Relaxed crystal structures

RuZnSn (Fdd2), relaxed in r2SCAN:
{"group": "Fdd2", "cell": {"a": 4.925, "b": 9.127, "c": 8.508}, "sites": [["Ru", "8a", 0, 0, 0], ["Zn", "8a", 0, 0, 0.3194], ["Sn", "8a", 0, 0, 0.6625]]}

Ga2Sn2GeO3N4 (P63/mmc), relaxed in r2SCAN:
{"group": "P6_3/mmc", "cell": {"a": 3.315, "c": 28.957}, "sites": [["Ge", "2b", 0, 0, 0.25], ["O", "2c", "1/3", "2/3", 0.25], ["N", "4e", 0, 0, 0.1853], ["Sn", "4f", "1/3", "2/3", 0.1478], ["N", "4f", "2/3", "1/3", 0.11], ["Ga", "4f", "2/3", "1/3", 0.0456], ["O", "4f", "1/3", "2/3", 0.0293]]}

ZnMnSnN3 (C222), relaxed in r2SCAN:
{"group": "C222", "cell": {"a": 4.84, "b": 13.015, "c": 4.822}, "sites": [["Mn", "2a", 0, 0, 0], ["Mn", "2c", 0.5, 0, 0.5], ["Zn", "4g", 0, 0.6588, 0], ["Sn", "4h", 0, 0.1593, 0.5], ["N", "8l", 0.2521, 0.0697, 0.2473], ["N", "4k", 0.25, 0.25, 0.7535]]}

ZnSnTcN3 (C222), relaxed in r2SCAN:
{"group": "C222", "cell": {"a": 4.787, "b": 14.109, "c": 4.721}, "sites": [["Tc", "2a", 0, 0, 0], ["Tc", "2c", 0.5, 0, 0.5], ["Zn", "4g", 0, 0.6642, 0], ["Sn", "4h", 0, 0.1646, 0.5], ["N", "8l", 0.2543, 0.0753, 0.246], ["N", "4k", 0.25, 0.25, 0.7594]]}

Zn3Mn2FeSn6N12 (I-4), relaxed in r2SCAN:
{"group": "I-4", "cell": {"a": 4.791, "c": 28.651}, "sites": [["Fe", "2a", 0, 0, 0], ["Mn", "4f", 0, 0.5, 0.0822], ["Zn", "4e", 0, 0, 0.3326], ["Zn", "2d", 0, 0.5, 0.75], ["Sn", "2b", 0, 0, 0.5], ["Sn", "4f", 0, 0.5, 0.584], ["Sn", "4e", 0, 0, 0.1672], ["Sn", "2c", 0, 0.5, 0.25], ["N", "8g", 0.2481, 0.2414, 0.0406], ["N", "8g", 0.251, 0.7479, 0.1253], ["N", "8g", 0.2526, 0.2502, 0.2085]]}

Zn4CoFe2GaSn4N12 (C2), relaxed in r2SCAN:
{"group": "C2", "cell": {"a": 9.365, "b": 9.288, "c": 7.391, "beta": 108.46}, "sites": [["Co", "2a", 0, 0.0003, 0], ["Ga", "2a", 0, 0.4998, 0], ["Fe", "4c", 0.2506, 0.25, 0.0025], ["Zn", "4c", 0.3307, 0.0001, 0.3248], ["Zn", "4c", 0.3316, 0.5, 0.3243], ["Sn", "4c", 0.0813, 0.2503, 0.3266], ["Sn", "4c", 0.0818, 0.7498, 0.3258], ["N", "4c", 0.1623, 0.1245, 0.1494], ["N", "4c", 0.164, 0.6224, 0.1529], ["N", "4c", 0.4122, 0.3759, 0.1487], ["N", "4c", 0.4126, 0.8774, 0.1535], ["N", "4c", 0.2507, 0.3784, 0.5002], ["N", "2b", 0, 0.1215, 0.5], ["N", "2b", 0, 0.622, 0.5]]}
